Relaxed surfaces of MoWTe4 (P-6m2)

Miller indices refer to the conventional cell with roughly a = 3.5 Å, c = 14.0 Å. A slab's termination, or an adsorbate's site, needn't be the most stable one. Unless it was free, the lattice is the bulk crystal's, which may come from another functional.

A (0001) slab (1 Mo, 4 Te and 1 W atoms), relaxed in r2SCAN+rVV10 with the first 2 atoms held:
6
Lattice="3.5404 0 0 -1.7702 3.0661 0 0 0 25.4316" pbc="T T F"
Te 0 2.044 10.968
Te 1.77 1.022 14.472
Te 0 2.044 7.372
W 1.77 1.022 9.168
Mo 0 2.044 16.268
Te 1.77 1.022 18.061

A (11-28) slab (9 Mo, 36 Te and 9 W atoms), relaxed in r2SCAN+rVV10 with the first 18 atoms held:
54
Lattice="6.1322 0 0 0 20.0515 0 0 0 27.3069" pbc="T T F"
W 1.022 1.274 12.4
Te 2.044 3.798 12.418
Te 4.088 8.779 12.386
Mo 5.11 11.3 12.4
Te 4.088 13.821 12.415
Te 2.044 18.802 12.383
Te 1.022 7.529 13.639
Te 5.11 17.551 13.636
W 4.088 0.024 13.653
Te 5.11 2.548 13.671
Mo 2.044 10.049 13.653
Te 1.022 12.57 13.668
Te 2.044 1.297 14.924
Te 4.088 6.278 14.892
Mo 5.11 8.799 14.907
Te 4.088 11.32 14.921
Te 2.044 16.301 14.889
W 1.022 18.825 14.907
Te 4.542 14.767 7.398
Te 1.71 4.003 7.489
Te 1.275 12.574 8.511
Te 4.754 2.813 8.597
Te 2.832 7.299 9.296
Te 4.535 16.569 9.386
W 3.056 4.828 9.591
Mo 3.063 14.222 9.678
Te 4.172 11.583 9.84
Mo 5.636 14.03 9.841
Te 2.006 0.988 9.857
W 0.946 3.415 9.948
Te 0.968 9.953 11.124
Te 5.11 20.019 11.137
W 3.986 2.413 11.183
Te 5.223 4.998 11.204
Mo 1.904 12.457 11.23
Te 1.265 15.213 11.379
Te 1.265 4.886 15.928
Mo 1.904 7.642 16.077
Te 5.223 15.101 16.102
W 3.986 17.686 16.124
Te 5.11 0.08 16.17
Te 0.968 10.146 16.183
W 0.946 16.684 17.359
Mo 5.636 6.069 17.466
Te 4.172 8.516 17.467
Te 2.006 19.111 17.45
Mo 3.063 5.877 17.629
W 3.056 15.271 17.716
Te 4.535 3.53 17.921
Te 2.832 12.8 18.011
Te 4.754 17.286 18.71
Te 1.275 7.525 18.796
Te 1.71 16.096 19.818
Te 4.542 5.332 19.909

A (10-13) slab (10 Mo, 40 Te and 10 W atoms), relaxed in r2SCAN+rVV10 with the first 22 atoms held:
60
Lattice="7.0809 0 0 1.7702 16.915 0 0 0 27.6056" pbc="T T F"
Te 1.77 13.975 12.516
Te 5.311 13.975 12.516
W 1.77 3.178 12.827
W 5.311 3.178 12.827
Te 3.54 5.243 12.947
Te 7.081 5.243 12.947
Te 3.54 9.295 13.137
Te 7.081 9.295 13.137
Mo 1.77 11.357 13.256
Mo 5.311 11.357 13.256
Te 1.77 0.556 13.564
Te 5.311 0.556 13.564
Te 3.54 12.308 15.089
Te 7.081 12.308 15.089
W 3.54 1.51 15.4
W 7.081 1.51 15.4
Te 1.77 3.576 15.52
Te 5.311 3.576 15.52
Te 1.77 7.628 15.71
Te 5.311 7.628 15.71
Mo 3.54 9.69 15.829
Mo 7.081 9.69 15.829
Te 3.54 7.508 5.98
Te 7.082 15.778 6.518
Te 7.081 7.671 6.978
Te 3.541 12.791 7.883
W 2.211 6.409 7.96
W 4.87 6.408 7.96
Te 7.081 12.326 7.992
Te 1.764 3.882 8.34
Te 5.316 3.881 8.339
Mo 5.632 14.54 8.338
Mo 8.531 14.539 8.338
Te 3.541 15.692 9.737
W 7.079 4.893 10.235
Te 7.082 15.759 10.203
W 3.542 4.858 10.26
Te 1.785 7.006 10.447
Te 5.295 7.007 10.446
Te 1.795 11 10.562
Te 5.286 10.999 10.563
Mo 7.08 13.071 10.616
Mo 3.542 13.061 10.668
Te 3.539 2.235 10.982
Te 7.081 2.269 10.971
Te 1.776 15.638 15.925
Te 5.31 15.804 16.251
W 1.482 0.009 17.707
W 5.6 0.019 17.692
Te 1.753 10.766 17.691
Te 5.327 10.765 17.691
Te 3.54 1.788 18.155
Te 7.085 2.175 18.172
Mo 1.418 8.236 18.195
Mo 5.663 8.236 18.195
Te 3.54 6.295 18.689
Te 3.716 15.479 19.724
Te 6.943 15.497 19.721
Te 7.081 6.956 19.989
Te 3.54 8.544 20.132

A (10-12) slab (10 Mo, 40 Te and 10 W atoms), relaxed in r2SCAN+rVV10 with the first 20 atoms held:
60
Lattice="7.0809 0 0 0 15.4632 0 0 0 28.8135" pbc="T T F"
Te 0 6.546 12.063
Te 3.54 6.546 12.063
W 1.77 4.489 12.288
W 5.311 4.489 12.288
Te 0 13.869 12.999
Te 3.54 13.869 12.999
Te 1.77 2.027 13.451
Te 5.311 2.027 13.451
Mo 0 11.41 14.164
Mo 3.54 11.41 14.164
Te 1.77 9.357 14.39
Te 5.311 9.357 14.39
Te 1.77 5.33 14.877
Te 5.311 5.33 14.877
W 0 3.273 15.102
W 3.54 3.273 15.102
Te 1.77 12.653 15.814
Te 5.311 12.653 15.814
Te 0 0.811 16.265
Te 3.54 0.811 16.265
Te 5.311 14.753 6.804
Te 1.77 4.606 7.757
Te 5.311 4.565 7.777
Te 1.77 11.989 8.617
Te 5.311 11.551 8.795
Mo 3.863 13.789 8.786
Mo 6.759 13.789 8.786
Te 1.77 7.707 9.141
Te 5.311 7.676 9.112
W 0.004 5.659 9.52
W 3.537 5.659 9.519
Te 1.77 15.129 9.995
Te 5.311 15.264 10.45
Te 0.002 3.208 10.638
Te 3.538 3.208 10.638
Mo 1.77 12.668 11.326
Mo 5.311 12.676 11.274
Te 0.025 10.611 11.556
Te 3.516 10.611 11.556
Te 0.018 8.045 17.043
Te 3.522 8.045 17.044
Mo 1.77 10.166 16.98
Mo 5.31 10.152 16.982
Te 3.631 4.38 17.637
Te 6.99 4.38 17.637
W 1.77 2.432 17.663
W 5.311 2.183 17.776
Te 3.541 11.4 18.679
Te 7.08 11.4 18.679
Te 5.311 14.624 19.021
W 0.278 0.964 19.17
W 3.262 0.964 19.17
Mo 0.329 8.934 19.45
Mo 3.214 8.934 19.451
Te 1.77 14.3 19.752
Te 5.311 7.068 20.144
Te 1.77 2.827 20.414
Te 5.311 2.299 20.482
Te 1.771 7.918 21.389
Te 5.311 9.447 21.354
